Relaxed point defects in MgTa2N3 (P63/mcm)

Each is one defect in a periodic cell, named by the atoms that it adds and removes. Nearby atoms may have rearranged, and its site needn't be the most stable one. Unless it was free, the lattice is the bulk crystal's, which may come from another functional.

One Mg vacancy (Mg15N48Ta32), relaxed in r2SCAN:
95
Lattice="-10.4149 0 0 5.2074 -9.0196 0 0 0 10.4452" pbc="T T T"
Ta -5.207 -8.91 0
Mg -2.642 -7.494 0
Mg 2.642 -7.494 0
Mg 0 -5.991 0
Ta -7.716 -4.565 0
Ta -2.698 -4.565 0
Mg -5.207 -3.051 0
Mg 0 -3.007 0
Mg -7.83 -1.514 0
Mg -2.585 -1.514 0
Ta -5.207 0 0
N 3.503 -9.009 1.254
N -4.34 -7.573 1.291
N 0.853 -7.537 1.253
N -1.76 -5.992 1.254
N 3.422 -5.984 1.291
N -4.29 -4.481 1.291
N 0.901 -4.51 1.263
N -6.95 -3.039 1.254
N -1.752 -3.035 1.263
N -4.35 -1.48 1.253
N 0.851 -1.475 1.263
N -6.918 -0.003 1.253
Ta 1.762 -9.017 2.61
Ta -6.087 -7.48 2.592
Ta -0.883 -7.495 2.61
Ta -3.497 -6.041 2.592
Ta 1.708 -6.028 2.62
Ta -6.038 -4.518 2.592
Ta -0.846 -4.506 2.612
Ta -3.471 -2.974 2.62
Ta 1.721 -2.99 2.612
Ta -6.086 -1.527 2.61
Ta -0.875 -1.524 2.612
Ta -8.652 -0.017 2.62
N 3.498 -9.013 3.967
N -4.353 -7.541 3.968
N 0.852 -7.54 3.971
N -1.755 -5.993 3.967
N 3.458 -5.989 3.968
N -4.312 -4.51 3.968
N 0.888 -4.508 3.974
N -6.951 -3.033 3.967
N -1.744 -3.025 3.974
N -4.352 -1.478 3.971
N 0.856 -1.487 3.974
N -6.915 -0.002 3.971
Ta -5.207 -9.017 5.223
Mg -2.607 -7.515 5.223
Mg 2.607 -7.515 5.223
Mg -5.207 -6.013 5.223
Mg 0 -6.012 5.223
Ta -7.809 -4.511 5.223
Ta -2.606 -4.511 5.223
Mg -5.207 -3.01 5.223
Mg 0 -3.007 5.223
Mg -7.812 -1.504 5.223
Mg -2.603 -1.504 5.223
Ta -5.207 0 5.223
N -3.498 -9.013 6.478
N -0.852 -7.54 6.474
N 4.353 -7.541 6.478
N -3.458 -5.989 6.478
N 1.755 -5.993 6.478
N -6.103 -4.51 6.478
N -0.888 -4.508 6.471
N -3.464 -3.033 6.478
N 1.744 -3.025 6.471
N -6.063 -1.478 6.474
N -0.856 -1.487 6.471
N -3.5 -0.002 6.474
Ta -1.762 -9.017 7.835
Ta 0.883 -7.495 7.835
Ta -1.708 -6.028 7.826
Ta 0.846 -4.506 7.833
Ta -6.944 -2.974 7.826
Ta -1.721 -2.99 7.833
Ta -4.329 -1.527 7.835
Ta 0.875 -1.524 7.833
Ta -1.763 -0.017 7.826
Ta -4.328 -7.48 7.853
Ta -6.917 -6.041 7.853
Ta -4.377 -4.518 7.853
N -3.503 -9.009 9.191
N 4.34 -7.573 9.154
N -0.853 -7.537 9.192
N -3.422 -5.984 9.154
N 1.76 -5.992 9.191
N -6.125 -4.481 9.154
N -0.901 -4.51 9.182
N -3.465 -3.039 9.191
N 1.752 -3.035 9.182
N -6.065 -1.48 9.192
N -0.851 -1.475 9.182
N -3.497 -0.003 9.192

C in place of one N atom (CMg32N95Ta64, charge -1), loosely relaxed in r2SCAN:
192
Lattice="13.0186 -4.5098 0 2.6037 13.5293 0 7.8112 4.5098 10.4452" pbc="T T T"
Mg 10.418 -3.004 0.004
Mg 7.813 -1.504 0.004
Mg 13.019 -1.504 0.005
Ta 5.208 0 0.007
Ta 10.417 -0.001 0.004
Mg 2.605 1.503 0.006
Mg 7.815 1.505 0.001
Mg 13.021 1.503 0.004
Mg 5.207 3.007 0.006
Mg 10.415 3.004 0.001
Ta 2.604 4.509 0.005
Mg 5.208 6.013 0.006
Mg 10.417 6.016 0.002
Mg 2.603 7.516 0.004
Mg 7.814 7.516 0.001
Mg 13.021 7.516 0.004
Ta 5.208 9.02 0.005
Ta 10.419 9.02 0.004
Ta 15.626 9.019 0.018
Mg 2.603 10.524 0.005
Mg 7.814 10.523 0.003
Mg 5.208 12.026 0.005
N 11.274 -1.486 1.25
N 3.465 3.026 1.25
N 13.876 3.027 1.249
N 13.875 5.992 1.249
N 6.067 7.534 1.25
N 11.271 7.534 1.249
N 13.903 9.02 1.244
N 3.464 12.038 1.249
N 8.672 12.043 1.249
N 13.88 -3.017 1.252
N 3.494 0 1.251
N 8.701 0 1.252
N 13.907 0.002 1.252
N 6.07 1.487 1.252
N 11.274 1.485 1.253
N 8.669 3.026 1.25
N 6.098 4.51 1.255
N 11.305 4.508 1.251
N 3.464 5.997 1.252
N 8.669 5.993 1.252
N 3.493 9.017 1.251
N 8.7 9.019 1.252
N 6.069 10.504 1.251
N 11.274 10.508 1.253
Ta 14.749 -1.516 2.614
Ta 6.959 0 2.615
Ta 12.166 -0.001 2.615
Ta 4.338 1.516 2.613
Ta 9.542 1.515 2.613
Ta 14.75 1.516 2.614
Ta 6.94 2.995 2.615
Ta 12.146 2.995 2.614
Ta 4.354 4.51 2.616
Ta 9.561 4.509 2.614
Ta 14.768 4.51 2.613
Ta 6.939 6.025 2.613
Ta 12.145 6.024 2.611
Ta 4.336 7.505 2.615
Ta 9.541 7.505 2.614
Ta 14.743 7.512 2.614
Ta 6.957 9.02 2.614
Ta 12.172 9.02 2.609
Ta 4.333 10.536 2.612
Ta 9.541 10.536 2.612
Ta 14.744 10.527 2.613
Ta 6.942 12.014 2.614
Ta 12.146 12.016 2.615
Ta 4.351 13.529 2.616
N 8.701 0.001 3.979
N 13.908 0.001 3.979
N 6.068 1.484 3.978
N 11.274 1.486 3.979
N 16.482 1.487 3.978
N 3.464 3.025 3.98
N 8.672 3.023 3.98
N 13.878 3.024 3.979
N 6.097 4.51 3.98
N 11.303 4.509 3.978
N 16.511 4.51 3.978
N 8.671 5.997 3.98
N 13.879 5.996 3.978
N 6.068 7.532 3.978
N 11.276 7.533 3.976
N 16.472 7.534 3.965
N 8.7 9.02 3.978
N 13.903 9.019 3.951
N 6.067 10.505 3.979
N 11.276 10.506 3.977
N 16.471 10.504 3.965
N 8.671 12.046 3.979
N 13.88 12.043 3.98
N 6.11 13.53 3.969
Ta 15.621 -0.002 5.229
Mg 7.812 1.502 5.226
Mg 13.02 1.504 5.226
Mg 5.21 3.006 5.225
Mg 10.417 3.005 5.226
Mg 15.623 3.007 5.226
Ta 7.814 4.51 5.225
Ta 13.022 4.514 5.222
Ta 18.225 4.513 5.228
Mg 5.209 6.014 5.226
Mg 10.42 6.016 5.224
Mg 15.626 6.022 5.225
Mg 7.813 7.517 5.225
Mg 13.035 7.53 5.217
Mg 18.227 7.514 5.222
Ta 10.423 9.02 5.221
Mg 7.816 10.523 5.224
Mg 13.036 10.508 5.218
Mg 18.227 10.526 5.222
Mg 10.417 12.025 5.225
Mg 15.626 12.016 5.226
Ta 7.805 13.529 5.239
Ta 13.022 13.525 5.223
Ta 15.691 9.018 5.315
N 17.341 0.003 6.473
N 9.559 1.486 6.472
N 14.766 1.49 6.473
N 6.959 3.026 6.472
N 12.162 3.025 6.473
N 17.371 3.022 6.472
N 9.53 4.511 6.471
N 14.734 4.509 6.472
N 6.956 5.997 6.471
N 12.163 5.999 6.47
N 17.37 5.978 6.476
N 9.559 7.535 6.471
N 14.755 7.525 6.489
N 6.925 9.017 6.472
N 12.129 9.019 6.473
C 17.359 9.02 6.508
N 9.561 10.503 6.471
N 14.756 10.514 6.489
N 19.989 10.516 6.475
N 6.971 12.034 6.474
N 12.164 12.041 6.471
N 17.37 12.062 6.477
N 9.534 13.529 6.475
N 14.734 13.53 6.473
Ta 19.085 0.002 7.837
Ta 11.29 1.516 7.837
Ta 16.499 1.517 7.837
Ta 8.689 2.996 7.839
Ta 13.893 2.996 7.839
Ta 19.103 2.993 7.838
Ta 11.27 4.51 7.836
Ta 16.478 4.505 7.838
Ta 8.688 6.025 7.837
Ta 13.889 6.023 7.839
Ta 19.107 6.022 7.837
Ta 11.288 7.503 7.838
Ta 16.493 7.497 7.84
Ta 8.668 9.018 7.837
Ta 13.865 9.02 7.846
Ta 19.083 9.02 7.832
Ta 11.288 10.535 7.837
Ta 16.492 10.544 7.838
Ta 8.692 12.012 7.84
Ta 13.89 12.015 7.84
Ta 19.107 12.018 7.839
Ta 11.271 13.531 7.837
Ta 16.477 13.537 7.838
Ta 8.693 15.047 7.838
N 14.767 1.489 9.203
N 19.977 1.484 9.202
N 12.16 3.025 9.201
N 17.371 3.023 9.201
N 9.527 4.511 9.201
N 14.735 4.509 9.202
N 19.945 4.507 9.2
N 12.159 5.993 9.204
N 17.377 5.985 9.206
N 9.558 7.534 9.201
N 14.754 7.531 9.209
N 19.977 7.523 9.203
N 12.126 9.02 9.204
N 17.338 9.021 9.214
N 9.559 10.503 9.203
N 14.755 10.508 9.211
N 19.978 10.517 9.205
N 12.159 12.045 9.201
N 17.376 12.056 9.204
N 9.533 13.53 9.2
N 14.735 13.532 9.202
N 19.946 13.534 9.2
N 12.162 15.016 9.203
N 9.562 16.558 9.2
Ta 15.624 9.02 10.432
Ta 20.825 9.021 10.434

One N vacancy (Mg16N47Ta32, net moment 1 μB), relaxed in r2SCAN:
95
Lattice="-10.4149 0 0 5.2074 -9.0196 0 0 0 10.4452" pbc="T T T"
Mg 2.608 -7.521 0.003
Mg -0.001 -6.013 -0.001
Ta -2.604 -4.507 0.01
Ta 2.603 -4.512 0.01
Mg -5.208 -3.007 -0.001
Mg -2.6 -1.499 0.003
Ta -5.207 0 0.014
N -4.347 -7.541 1.249
N -9.554 -1.478 1.249
N 0.857 -7.538 1.253
N -6.95 -5.997 1.25
N -1.746 -5.994 1.252
N -4.318 -4.51 1.251
N 0.889 -4.51 1.251
N -6.953 -3.026 1.252
N -1.743 -3.022 1.25
N -4.35 -1.482 1.253
N -6.92 0 1.253
N -1.706 0 1.253
Ta -0.876 -7.502 2.614
Ta 4.337 -7.513 2.616
Ta -3.477 -6.027 2.612
Ta 1.731 -6.026 2.611
Ta -6.06 -4.511 2.612
Ta -0.852 -4.508 2.612
Ta -8.685 -2.993 2.612
Ta -3.477 -2.994 2.611
Ta -6.083 -1.518 2.614
Ta -0.87 -1.507 2.616
Ta -8.668 0 2.618
Ta -3.457 0 2.616
N -4.344 -7.537 3.97
N 0.859 -7.534 3.973
N -1.746 -5.991 3.972
N 3.46 -5.993 3.97
N -4.316 -4.507 3.972
N 0.891 -4.512 3.972
N -6.954 -3.029 3.972
N -1.748 -3.027 3.97
N -9.552 -1.482 3.97
N -4.348 -1.485 3.973
N -6.928 0 3.984
N -1.694 0 3.984
Mg -2.611 -7.489 5.228
Mg 2.61 -7.518 5.222
Mg -5.21 -6.019 5.217
Mg 0 -6.012 5.224
Ta -2.606 -4.506 5.224
Ta 2.601 -4.513 5.224
Mg -5.207 -3.008 5.224
Mg -0.002 -3 5.217
Mg -7.819 -1.53 5.228
Mg -2.598 -1.501 5.222
Ta -5.215 0 5.204
Ta -10.407 0 5.28
N -0.855 -7.543 6.472
N 4.335 -7.506 6.483
N -3.47 -5.972 6.475
N 1.745 -5.995 6.476
N -6.103 -4.505 6.473
N -0.896 -4.514 6.473
N -3.462 -3.024 6.476
N 1.737 -3.048 6.475
N -6.062 -1.477 6.472
N -0.873 -1.514 6.483
N -3.498 0 6.475
Ta -4.335 -7.473 7.81
Ta 0.876 -7.506 7.834
Ta -1.738 -6.034 7.831
Ta 3.474 -6.021 7.833
Ta -4.358 -4.502 7.836
Ta 0.849 -4.518 7.836
Ta -6.945 -2.986 7.831
Ta -1.733 -2.998 7.833
Ta -4.332 -1.514 7.834
Ta 0.872 -1.547 7.81
Ta -6.941 0 7.837
Ta -1.748 0 7.822
N -0.857 -7.542 9.197
N 4.354 -7.544 9.185
N -3.457 -5.988 9.194
N 1.748 -5.995 9.198
N -6.103 -4.507 9.196
N -0.896 -4.513 9.196
N -3.459 -3.025 9.198
N 1.75 -3.032 9.194
N -6.065 -1.477 9.197
N -0.854 -1.476 9.185
N -8.704 0 9.159
N -3.493 0 9.189
Mg -2.607 -7.517 10.44
Mg -5.206 -6.014 10.444
Mg 0.001 -3.006 10.444
Mg -7.814 -1.503 10.44
Ta -10.4 0 10.417
